Relaxed structures from a DFT study of Ta substituting for Rh at the Σ3 (112)[1-10] symmetric tilt grain boundary in CsCl-type RhAl

They can include metastable forms and reference structures, such as a clean host or a free molecule. Learned potentials proposed many of the starting structures, and made any amorphous part.

A slab (Al96Rh95Ta), relaxed in r2SCAN with the first 24 atoms held:
192
Lattice="8.4246 5.159 0 -8.4246 5.159 0 0 0 41.01" pbc="T T F"
Rh -4.213 4.344 18.525
Rh 0 4.344 18.525
Rh 4.213 4.344 18.525
Rh 0 9.503 18.525
Al 0 1.785 18.557
Al -4.212 6.944 18.557
Al 0 6.944 18.557
Al 4.212 6.944 18.557
Rh -2.107 2.648 19.896
Rh 2.106 2.648 19.896
Al -6.319 5.22 19.896
Al -2.106 5.22 19.896
Al 2.106 5.22 19.896
Al 6.318 5.22 19.896
Rh -2.106 7.807 19.896
Rh 2.106 7.807 19.896
Al 0 1.784 21.236
Al -4.212 6.943 21.236
Al 0 6.943 21.236
Al 4.212 6.943 21.236
Rh -4.213 4.344 21.27
Rh 0 4.344 21.27
Rh 4.213 4.344 21.27
Rh 0 9.503 21.27
Ta -2.115 7.373 5.46
Al 3.992 3.475 6.39
Al 0.199 8.635 6.386
Al -4.237 3.452 6.497
Al 0.003 3.45 6.496
Rh -4.003 6.059 6.497
Rh -0.227 6.059 6.497
Rh -0.006 0.852 6.56
Rh 4.197 6.012 6.558
Al 2.131 1.675 7.446
Rh 6.307 4.039 7.388
Al 2.062 6.836 7.445
Al -2.116 1.62 7.507
Rh -2.116 4.177 7.668
Rh -6.277 4.281 7.664
Rh 2.043 4.282 7.662
Al -2.116 6.71 7.946
Al 4.22 5.139 8.811
Al -0.028 10.297 8.812
Rh -0.009 2.556 8.896
Rh 4.177 2.572 8.892
Al -4.213 5.137 8.871
Al -0.018 5.137 8.872
Rh 0.016 7.731 8.893
Rh 4.204 7.715 8.896
Al -2.115 3.415 10.046
Al 2.087 3.441 10.04
Al -2.115 8.617 10.002
Al 2.107 8.599 10.04
Rh -6.328 6.025 10.083
Rh 2.099 6.025 10.083
Rh 6.31 6.002 10.057
Rh -2.115 6.002 10.212
Al -0.006 1.716 11.282
Rh -4.218 4.293 11.311
Rh -0.01 4.292 11.311
Rh 4.209 4.304 11.286
Al -4.238 6.89 11.295
Al 0.012 6.89 11.296
Al 4.203 6.874 11.281
Rh -0.011 9.463 11.286
Rh -2.113 2.585 12.517
Rh 2.099 2.599 12.517
Al -6.328 5.173 12.49
Al 2.103 5.172 12.489
Al 6.312 5.167 12.491
Rh -2.112 7.762 12.527
Rh 2.101 7.757 12.517
Al -2.112 5.152 12.56
Rh -0.006 0.872 13.716
Al -4.219 3.456 13.724
Al -0.003 3.455 13.724
Al 4.208 3.461 13.715
Rh -4.221 6.031 13.723
Rh -0.002 6.031 13.723
Rh 4.207 6.03 13.716
Al -0.006 8.621 13.715
Al -2.11 1.737 14.949
Al 2.101 1.741 14.947
Rh -6.323 4.328 14.941
Rh 2.104 4.327 14.941
Rh 6.315 4.33 14.944
Al -2.11 6.903 14.949
Al 2.104 6.9 14.947
Rh -2.11 4.322 14.956
Rh -4.215 2.604 16.123
Rh -0.003 2.604 16.123
Rh 4.209 2.606 16.121
Rh -0.002 7.765 16.122
Al -0.002 0.031 16.168
Al -4.218 5.192 16.17
Al 0 5.192 16.17
Al 4.21 5.19 16.167
Al -2.107 3.473 17.42
Al 2.106 3.475 17.412
Rh -6.32 6.068 17.387
Rh -2.107 6.068 17.388
Rh 2.105 6.068 17.387
Rh 6.317 6.067 17.388
Al -2.107 8.634 17.412
Al 2.104 8.634 17.412
Al -2.107 3.471 22.377
Al 2.106 3.471 22.377
Rh -6.319 6.064 22.407
Rh -2.107 6.064 22.407
Rh 2.105 6.064 22.407
Rh 6.317 6.064 22.407
Al -2.107 8.63 22.377
Al 2.105 8.63 22.377
Al -0.002 0.025 23.625
Al -4.214 5.184 23.625
Al -0.003 5.184 23.625
Al 4.21 5.184 23.625
Rh -4.215 2.599 23.672
Rh -0.001 2.599 23.672
Rh 4.21 2.599 23.672
Rh -0.002 7.758 23.672
Al -2.109 1.731 24.84
Al 2.104 1.73 24.841
Al -2.109 6.89 24.843
Al 2.102 6.889 24.841
Rh -6.322 4.314 24.852
Rh -2.109 4.315 24.85
Rh 2.104 4.314 24.852
Rh 6.315 4.314 24.852
Rh -0.004 0.864 26.073
Al -4.216 3.449 26.074
Al -0.003 3.449 26.074
Al 4.209 3.449 26.076
Rh -4.215 6.023 26.073
Rh -0.005 6.023 26.073
Rh 4.208 6.023 26.073
Al -0.005 8.608 26.076
Rh -2.111 2.58 27.275
Rh 2.104 2.577 27.281
Al -6.324 5.157 27.282
Al -2.111 5.16 27.286
Al 2.102 5.157 27.282
Al 6.314 5.158 27.282
Rh -2.111 7.739 27.284
Rh 2.099 7.736 27.281
Al -0.004 1.71 28.509
Rh -4.22 4.293 28.49
Rh -0.004 4.293 28.49
Rh 4.209 4.297 28.496
Al -4.215 6.868 28.51
Al -0.009 6.868 28.51
Al 4.206 6.869 28.509
Rh -0.009 9.456 28.496
Al -2.112 3.418 29.704
Al 2.107 3.414 29.713
Rh -6.322 5.998 29.703
Rh -2.112 5.999 29.704
Rh 2.096 5.998 29.702
Rh 6.312 5.998 29.703
Al -2.113 8.579 29.73
Al 2.093 8.573 29.713
Rh -0.006 2.553 30.911
Rh -4.205 7.712 30.912
Rh -0.022 7.712 30.913
Rh 4.204 7.712 30.91
Al -4.218 5.131 30.96
Al -0.008 5.131 30.959
Al 4.213 5.131 30.974
Al -0.015 10.29 30.974
Al -2.114 1.708 32.141
Al 2.097 1.683 32.143
Rh -6.329 4.258 32.083
Rh -2.114 4.268 32.072
Rh 2.101 4.258 32.082
Al 2.101 6.842 32.142
Rh 6.311 4.228 32.161
Al -2.113 6.87 32.247
Rh -4.198 5.932 33.333
Rh -0.029 5.932 33.332
Rh -0.009 0.742 33.364
Rh 4.206 5.901 33.365
Al 4.22 3.337 33.451
Al -4.236 3.362 33.478
Al 0.011 3.362 33.478
Al -0.023 8.496 33.452
Rh 2.121 2.521 34.405
Rh -2.113 2.607 34.419
Al -2.113 5.15 34.421
Al 6.311 5.316 34.448
Rh 2.078 7.681 34.405
Al -6.317 5.109 34.493
Al 2.089 5.109 34.493
